Relaxed structures: amorphous As44Ga20Se36

A learned potential made each cell by melting and quenching, and DFT then relaxed it at 0 K.

A cell of the glass, with its volume free (As44Ga20Se36), relaxed in r2SCAN+rVV10:
100
Lattice="13.8249 0 0 0 13.8249 0 0 0 13.8249" pbc="T T T"
Se 5.042 3.7 0.229
Ga 7.65 11.491 0.404
Se 12.749 13.195 0.372
As 11.263 1.256 0.639
Ga 10.887 9.649 0.653
As 8.752 8.124 0.845
As 9.721 4.01 0.931
As 12.083 4.881 0.928
As 6.057 5.765 0.944
As 6.517 9.308 0.851
As 2.553 12.427 0.94
As 1.13 10.396 1.092
As 3.075 8.859 1.196
As 0.992 2.545 1.348
Se 6.396 13.348 1.323
As 1.915 6.765 1.606
As 0.688 0.059 1.749
Se 9.714 11.521 1.793
Se 11.826 8.284 2.376
As 8.105 1.419 2.611
As 5.935 2.74 2.918
Ga 11.649 1.909 2.981
As 6.855 4.978 3.18
As 9.596 7.77 3.154
Se 6.383 9.78 3.239
Se 3.288 12.364 3.238
Se 13.665 3.216 3.315
Ga 5.693 12.191 3.273
Se 9.729 3.458 3.396
Ga 8.826 10.078 3.605
As 0.947 7.701 3.717
As 0.377 11.031 4.208
As 0.281 13.547 4.266
Se 11.728 13.74 4.367
As 3.086 8.731 4.517
As 3.097 4.328 4.625
As 5.046 5.86 4.668
As 8.183 0.733 5.075
As 6.439 2.535 5.362
As 1.32 5.883 5.393
As 12.153 10.458 5.424
As 4.534 1.029 5.461
As 6.262 13.023 5.534
Se 11.841 5.47 5.704
As 2.293 10.813 5.727
Se 8.928 11.174 5.759
As 8.271 7.41 6.105
Se 0.802 2.698 6.566
As 5.653 4.613 6.647
As 2.894 7.373 6.588
Ga 3.068 3.611 7.091
As 12.842 8.738 7.092
Ga 10.225 6.325 7.219
As 5.831 9.93 7.244
As 11.869 12.124 7.246
Se 8.95 4.103 7.435
Ga 12.765 4.054 7.354
As 1.425 9.252 7.419
As 8.263 9.525 7.429
As 0.455 12.744 7.425
Se 3.903 1.285 7.797
Se 11.533 1.99 7.924
As 7.301 5.974 7.906
Ga 0.061 1.167 8.244
Se 5.276 8.037 8.619
Se 5.59 11.71 8.806
As 12.011 10.23 8.946
Se 7.969 0.765 9.03
Se 3.142 4.881 9.074
Se 13.444 5.526 9.216
As 0.493 11.122 9.247
Se 10.194 7.257 9.436
Ga 5.662 1.567 9.525
Ga 8.559 3.115 9.594
Se 6.368 3.846 10.279
Ga 11.78 1.83 10.36
Ga 1.282 4.175 10.376
Se 0.455 1.831 10.536
Ga 11.473 5.649 10.591
As 6.682 8.221 10.623
Ga 6.042 10.6 10.903
Se 11.116 13.49 10.978
Se 0.877 12.183 11.245
Se 10.335 3.588 11.256
Ga 8.752 13.801 11.26
Se 4.552 0.816 11.458
Se 1.326 8.312 11.488
Se 5.066 7.061 11.915
Se 8.205 11.475 11.854
Ga 6.117 2.396 12.341
Se 11.699 10.054 12.333
Se 4.244 11.014 12.374
Se 1.801 4.658 12.636
Ga 3.523 8.766 12.61
Ga 0.26 10.223 12.618
Se 11.993 6.506 12.898
Se 8.205 1.505 12.979
Ga 0.677 6.68 13.21
As 12.911 2.845 13.552
As 8.326 5.861 13.738

A cell of the glass, with its volume free (As44Ga20Se36), relaxed in r2SCAN+rVV10:
100
Lattice="13.963 0 0 0 13.963 0 0 0 13.963" pbc="T T T"
As 1.163 0.071 0.112
As 6.675 3.062 0.094
As 9.577 4.038 0.093
Se 1.107 6.589 0.43
Ga 2.892 8.117 0.695
As 4.992 0.027 0.788
As 7.357 0.752 0.811
As 12.905 0.737 1.021
Se 5.165 7.137 1.044
As 13.404 8.248 1.035
As 11.624 4.869 1.161
Se 6.463 10.547 1.303
As 4.226 5.084 1.932
As 8.935 7.877 1.92
As 2.219 1.33 1.983
As 12.427 12.508 2.038
As 2.159 12.744 1.972
Se 10.173 9.876 2.262
Se 6.263 3.86 2.353
Ga 5.003 9.13 2.589
Se 2.644 9.371 2.691
Se 0.069 2.014 2.938
As 10.682 6.343 2.865
As 7.639 0.598 3.305
Se 9.924 1.379 3.345
As 13.008 7.203 3.302
As 0.387 12.05 3.489
As 7.935 11.997 3.756
Ga 11.282 13.344 4.063
As 3.533 6.027 4.17
As 4.273 12.161 4.178
Ga 0.311 0.221 4.649
Se 6.224 8.947 4.596
Ga 10.583 9.46 4.601
As 4.141 0.688 4.659
Se 12.927 9.048 4.822
Ga 9.922 5.781 5.157
Se 3.761 3.918 5.31
Se 8.073 4.172 5.324
As 5.659 6.701 5.262
Se 9.78 11.859 5.349
Ga 9.923 2.507 5.573
As 6.306 12.222 5.632
Se 11.739 4.161 5.673
Se 2.813 11.219 5.737
Se 12.319 0.323 5.985
Se 9.425 7.915 6.026
Se 2.178 0.983 6.079
As 5.983 0.604 6.412
Se 2.091 7.545 6.567
As 4.336 7.164 7.333
As 7.101 10.497 7.312
Ga 2.498 12.898 7.453
Se 9.229 1.471 7.575
Ga 3.998 4.757 7.57
Ga 8.081 3.554 7.742
Ga 11.655 4.587 8.086
Se 12.677 6.75 8.34
As 4.842 10.135 8.325
As 0.682 11.594 8.412
As 4.61 13.955 8.433
Ga 1.123 6.558 8.533
Se 9.39 5.366 8.704
As 13.524 13.808 8.742
Se 1.967 4.208 8.826
Se 5.946 3.883 8.895
As 7.757 12.261 8.943
Se 12.577 2.864 9.381
As 5.717 8.289 9.713
As 12.141 10.679 9.739
As 5.457 12.076 9.75
Se 10.198 9.287 9.794
As 11.37 13.047 9.855
Ga 5.574 1.749 10.011
Se 1.416 7.978 10.393
Ga 8.601 10.772 10.714
As 1.42 11.647 10.783
Se 7.73 1.372 10.937
As 0.68 0.087 10.963
As 12.321 6.633 10.984
Ga 3.666 7.745 11.038
Ga 10.116 5.429 11.064
Ga 2.554 4.193 11.243
Ga 12.957 4.261 11.304
Se 3.691 1.886 11.516
Se 6.898 9.232 11.689
Se 4.296 5.608 11.948
As 13.265 10.853 11.956
Se 10.733 3.162 12.064
As 12.543 13.255 12.082
Ga 7.584 13.527 12.445
Se 5.171 12.875 12.534
Se 0.768 3.53 12.673
Se 3.246 9.571 12.75
Se 9.281 11.962 12.697
As 8.46 5.919 12.824
Ga 5.418 10.466 13.176
As 9.673 7.901 13.542
As 11.878 6.829 13.652
As 4.274 2.305 13.85

A cell of the glass, with its volume free (As44Ga20Se36), relaxed in r2SCAN+rVV10:
100
Lattice="13.9906 0 0 0 13.9906 0 0 0 13.9906" pbc="T T T"
Ga 11.356 9.506 0.076
Ga 7.866 7.41 0.57
Se 4.317 0.587 0.676
As 3.223 4 0.853
As 5.111 10.728 1.004
Se 9.306 13.787 1.033
Se 11.391 3.479 1.102
Se 6.926 5.336 1.173
As 2.742 7.765 1.269
As 7.534 10.972 1.506
As 0.344 8.284 1.716
As 13.86 5.824 1.759
Ga 13.526 0.125 2.117
Ga 10.241 1.664 2.121
Se 0.677 11.917 2.204
Se 10.975 10.324 2.267
As 2.26 5.635 2.462
As 7.773 8.82 2.609
Se 1.099 1.697 2.947
As 3.978 11.633 2.943
As 4.407 0.078 3.001
Ga 13.174 10.138 3.122
Ga 8.06 5.017 3.213
As 6.885 0.112 3.407
Ga 11.163 4.258 3.354
Se 10.111 6.476 3.586
As 5.582 8.666 3.59
Se 11.684 0.344 3.714
As 7.654 11.823 3.801
Se 9.103 2.895 3.907
Ga 13.389 1.943 4.621
Se 2.552 8.284 4.582
As 5.536 10.875 4.666
Se 12.799 4.212 5.016
Se 6.676 5.11 5.154
Se 13.231 10.57 5.431
Ga 6.3 7.399 5.545
As 6.861 0.973 5.764
As 9.677 6.238 6.035
Se 8.501 8.428 6.011
Ga 1.274 9.606 6.1
As 4.325 3.4 6.247
Se 2.17 4.619 6.158
As 3.221 1.16 6.543
Ga 2.767 6.983 6.584
As 8.656 13.528 6.626
As 13.95 1.05 6.881
As 10.412 1.235 6.894
Se 11.626 7.09 7.02
As 5.169 13.729 7.099
As 12.131 13.481 7.352
Se 2.746 11.018 7.498
Se 4.951 7.315 7.59
Se 0.887 7.843 7.886
Se 6.681 10.826 7.982
As 13.024 2.917 8.139
Ga 8.628 9.441 8.272
Se 10.646 10.649 8.326
As 6.954 2.679 8.445
Ga 1.269 3.883 8.382
Ga 4.635 9.647 8.399
As 4.77 3.736 8.667
As 2.862 2.018 8.79
Se 9.984 4.319 9.121
As 8.132 13.139 9.084
Ga 10.704 6.64 9.219
As 6.069 0.521 9.305
As 9.843 0.985 9.394
Ga 1.743 9.631 9.35
As 1.267 0.349 9.77
As 11.921 13.731 9.842
Se 8.499 7.655 9.873
As 7.804 4.352 10.098
Se 1.696 5.417 10.165
Ga 11.825 9.778 10.236
Se 13.958 10.955 10.225
As 13.289 1.788 10.322
Se 3.742 9.221 10.575
Se 12.364 7.497 10.656
Se 3.643 12.571 11.437
As 2.824 3.841 11.576
Se 9.913 1.705 11.892
Ga 8.965 8.748 12.015
As 2.07 0.185 12.071
Se 10.401 10.715 12.104
Se 7.162 12.557 12.198
As 8.536 3.635 12.373
As 13.951 12.839 12.6
Se 6.734 8.697 12.884
As 4.051 5.462 12.999
As 2.204 7.093 12.959
Ga 8.043 0.535 13.155
Se 6.615 2.458 13.189
As 0.173 5.627 13.317
Ga 5.076 12.623 13.444
As 1.231 3.417 13.484
As 13.716 9.113 13.492
Se 10.157 7.317 13.63
Se 12.766 0.416 13.855
As 1.13 11.132 13.965

A cell of the glass, with its volume free (As44Ga20Se36), relaxed in r2SCAN+rVV10:
100
Lattice="13.708 0 0 0 13.708 0 0 0 13.708" pbc="T T T"
As 5.158 7.227 0.084
As 7.547 12.792 0.136
As 1.039 12.95 0.172
As 12.806 2.409 0.921
As 5.331 10.538 0.903
As 10.487 4.822 0.963
Se 13.126 8.888 1.045
Se 8.374 6.034 1.423
As 3.041 9.463 1.353
Se 9.528 9.927 1.376
As 4.293 12.746 1.444
Ga 11.822 10.81 1.453
As 10.224 2.413 1.718
Se 4.683 3.976 1.676
As 0.185 0.537 2.114
As 2.107 11.662 2.085
Ga 8.744 12.179 2.259
As 1.979 2.212 2.572
Ga 6.802 4.453 2.616
Se 0.939 5.798 2.602
As 0.014 3.679 2.945
Se 7.834 2.278 2.971
Ga 13.129 7.684 3.091
Se 6.935 8.467 3.082
Se 11.108 12.513 3.162
Ga 9.212 8.851 3.562
Ga 5.186 12.679 3.709
Se 10.867 7 3.9
Se 3.968 7.209 4.248
Se 7.474 12.316 4.247
Se 0.614 9.109 4.529
Se 3.895 10.861 4.724
Se 7.289 5.437 4.76
Se 4.685 1.133 4.884
Ga 5.509 9.035 4.884
As 2.28 1.81 5.001
As 3.043 4.204 5.019
As 11.362 1.503 5.31
Ga 8.227 3.26 5.267
Se 10.534 3.731 5.536
Ga 10.861 11.813 5.549
Ga 2.02 7.564 5.678
Se 9.486 9.813 5.83
Ga 5.339 6.337 6.112
Ga 10.793 7.778 6.231
As 1.2 5.288 6.316
Se 13.172 11.742 6.332
As 9.625 0.047 6.448
Se 13.197 1.954 6.826
Se 7.171 1.998 7.024
As 4.424 4.318 7.08
Se 6.129 8.377 7.086
Ga 3.824 11.019 7.159
Ga 4.619 0.48 7.303
Se 2.322 13.009 7.345
Se 9.526 6.221 7.506
Se 12.869 7.878 7.502
Se 2.552 9.024 7.752
Se 5.808 12.153 7.841
Ga 0.298 10.017 7.872
Ga 13.103 13.592 7.952
As 2.531 5.171 8.439
As 10.497 0.155 8.744
As 4.449 2.213 9.023
As 2.047 2.769 8.994
Ga 7.898 2.743 9.143
As 10.417 9.871 9.108
As 8.961 7.777 9.249
Se 12.862 4.501 9.261
Se 10.289 2.431 9.383
As 8.031 10.476 9.526
As 1.207 13.144 9.551
Ga 12.467 6.793 9.655
Se 7.181 4.961 9.828
Se 0.415 10.946 10.084
As 8.554 12.864 10.196
As 4.476 0.284 10.625
Se 5.197 9.588 10.646
As 6.965 0.983 10.809
As 10.459 7.037 11.046
Se 0.497 7.667 11.111
Ga 2.051 2.812 11.443
As 10.87 9.397 11.549
Ga 12.66 4.349 11.592
As 3.856 7.896 11.703
As 8.452 9.949 11.947
As 7.487 4.505 12.111
Se 13.433 2.085 12.178
As 10.093 4.114 12.335
As 4.6 11.259 12.318
As 9.443 12.178 12.391
Se 3.69 1.462 12.553
As 2.546 9.829 12.684
As 0.126 6.233 12.925
As 9.859 1.71 13.022
As 7.536 6.853 12.953
Se 2.116 4.671 13.057
As 7.402 1.476 13.24
As 4.665 4.899 13.196
Se 12.498 12.27 13.374

A cell of the glass, with its volume free (As44Ga20Se36), relaxed in r2SCAN+rVV10:
100
Lattice="13.7995 0 0 0 13.7995 0 0 0 13.7995" pbc="T T T"
As 13.195 2.066 0.074
As 3.307 5.969 0.069
Ga 11.795 9.762 0.165
Ga 5.999 12.823 0.321
As 1.101 7.19 0.504
Se 0.133 10.778 0.56
Se 11.626 7.539 1.015
Se 5.834 4 1.172
Se 5.058 10.863 1.27
Se 10.091 11.183 1.296
Se 7.434 0.399 1.546
As 9.851 3.465 1.547
As 2.384 4.15 1.474
As 12.327 3.652 1.76
As 4.298 7.319 1.867
Ga 6.124 2.08 2.646
As 0.776 5.756 2.562
As 5.976 5.751 2.8
Ga 11.698 11.963 2.948
As 9.886 1.418 2.969
As 13.44 13.749 3.067
Ga 10.995 8.046 3.247
Se 3.787 1.253 3.253
As 9.234 4.901 3.536
Se 2.396 10.67 3.503
Se 8.561 8.869 3.551
As 4.816 10.976 3.648
As 12.173 2.008 3.657
Se 12.689 9.791 3.747
As 2.645 7.02 3.786
As 11.251 5.994 4.547
As 4.189 5.203 4.628
Ga 4.841 13.278 4.584
Se 10.042 12.461 4.688
As 6.813 2.615 4.937
As 9.241 2.814 4.928
Se 0.957 3.294 4.911
Ga 3.301 2.9 4.987
As 7.663 7.29 5.21
As 13.66 13.14 5.429
Ga 9.029 10.336 5.455
Se 6.876 0.294 5.579
Ga 1.735 11.374 5.668
Se 4.426 8.956 6.178
Ga 12.488 10.174 6.16
Se 1.039 6.824 6.279
As 9.783 6.72 6.389
As 11.557 12.437 6.577
Se 3.547 12.571 6.638
As 0.086 1.318 6.903
Ga 0.498 4.608 6.94
As 7.188 10.998 6.892
Se 10.494 8.977 6.979
Se 4.171 2.11 7.12
Se 4.752 5.622 7.065
As 6.595 8.601 7.173
Se 0.721 10.042 7.352
Ga 3.055 7.444 7.493
Ga 2.319 0.62 7.615
Se 11.911 4.094 7.736
Ga 3.81 3.936 8.628
Se 8.768 11.315 8.688
Se 12.887 0.332 8.916
Se 9.161 2.157 9.102
Se 1.409 4.036 9.126
Ga 11.539 2.211 9.314
Se 6.194 0.061 9.364
Se 12.8 7.558 9.358
Se 8.885 5.671 9.519
Ga 11.389 5.697 9.524
Se 5.369 9.96 9.778
Se 2.862 7.665 9.885
As 2.562 11.473 9.882
As 2.553 0.118 10.013
Ga 0.932 6.341 10.081
As 8.765 8.108 10.142
Ga 6.921 11.772 10.176
As 6.263 7.792 10.332
Se 4.811 3.532 10.72
As 0.156 11.667 10.654
Ga 4.651 1.106 10.791
As 8.155 2.27 11.257
As 8 4.755 11.621
As 0.811 0.051 11.726
Se 11.098 9.973 11.666
Se 10.883 13.599 11.694
As 11.851 2.759 11.91
As 11.662 5.185 12.005
As 0.931 9.931 12.257
As 3.205 10.969 12.251
As 0.329 5.622 12.528
Se 7.442 11.468 12.534
As 8.777 8.093 12.651
Ga 9.836 11.749 12.689
Se 6.354 7.72 12.752
As 9.909 1.65 12.89
As 1.343 3.401 13.15
Se 4.325 0.626 13.205
As 9.562 5.744 13.267
As 2.344 12.944 13.473

A cell of the glass, with its volume free (As44Ga20Se36), relaxed in r2SCAN+rVV10:
100
Lattice="13.8245 0 0 0 13.8245 0 0 0 13.8245" pbc="T T T"
As 3.709 0.424 0.053
As 9.17 10.348 0.121
As 0.404 5.645 0.469
As 5.967 13.22 0.531
Se 4.936 4.337 0.59
As 10.252 5.233 0.702
As 1.268 9.403 0.69
As 3.105 10.98 0.672
As 12.286 0.273 1.215
Se 12.095 8.006 1.256
As 8.302 6.639 1.515
As 11.252 10.214 1.589
As 2.132 13.026 1.578
Se 4.548 7.734 1.737
As 7.418 9.471 1.66
As 12.979 2.525 1.994
As 1.625 2.491 2.259
Ga 3.76 5.52 2.322
Ga 6.143 3.528 2.431
As 1.364 4.988 2.642
Se 8.43 2.959 2.657
Se 8.86 13.024 2.886
As 9.153 8.403 3.047
Se 5.139 1.311 3.082
As 6.199 11.027 3.115
As 4.065 9.578 3.203
Ga 7.538 1.015 3.718
Se 0.738 7.999 4.038
Se 13.675 12.667 4.124
Se 5.083 4.863 4.317
As 12.332 5.248 4.631
Se 1.744 2.374 4.687
As 9.399 11.538 4.714
Ga 4.212 2.695 4.903
Se 3.773 12.568 4.916
As 7.705 8.074 5.035
As 12.312 7.721 5.097
Ga 1.663 13.778 5.143
As 7.192 10.499 5.288
Se 4.395 8.647 5.501
Se 10.356 4.456 5.769
Ga 2.103 7.766 5.983
Se 7.329 0.96 6.129
Se 11.012 0.986 6.173
Ga 12.612 12.976 6.245
Ga 9.112 13.211 6.473
Se 9.479 8.318 6.627
Ga 13.73 5.379 6.658
Ga 3.7 10.774 6.66
Ga 5.15 13.707 6.675
Se 2.279 5.608 6.941
Se 4.288 2.057 7.177
Se 1.519 9.864 7.206
Se 11.892 10.949 7.15
Ga 9.381 5.998 7.26
Se 7.072 5.362 7.473
Se 12.738 7.446 7.455
Se 0.887 13.747 7.467
Se 5.142 11.873 8.213
As 13.11 3.455 8.288
Ga 11.221 1.859 8.423
As 1.333 2.093 8.534
Se 8.575 12.492 8.74
Ga 10.887 11.757 9.106
Se 9.069 2.64 9.336
Ga 7.396 6.574 9.432
Ga 1.538 9.743 9.611
Se 7.233 8.981 9.713
Se 9.942 6.329 9.767
Se 11.7 0.09 10.029
As 2.916 13.454 10.085
Se 0.403 11.732 10.24
Ga 9.22 0.418 10.386
As 4.346 1.593 10.372
As 13.4 4.59 10.435
As 2.077 4.716 10.653
Se 13.815 8.125 10.726
As 1.055 1.101 10.861
Se 3.518 9.34 10.913
Se 10.514 10.279 10.917
Ga 9.88 4.289 11.017
As 6.406 0.499 11.109
Se 6.011 6.063 11.332
Ga 12.789 10.255 11.423
As 6.43 8.32 11.806
As 2.669 2.612 11.997
As 11.994 3.181 11.998
As 5.918 12.082 12.095
Ga 1.833 8.375 12.308
As 3.483 12.34 12.3
Se 2.363 5.957 12.767
As 9.125 13.788 12.846
Se 8.554 4.436 12.989
As 11.129 7.044 13.041
As 7.118 1.372 13.332
As 8.841 7.985 13.268
As 10.734 1.604 13.647
As 0.003 3.316 13.636
As 0.329 13.181 13.646
As 13.222 10.855 13.799
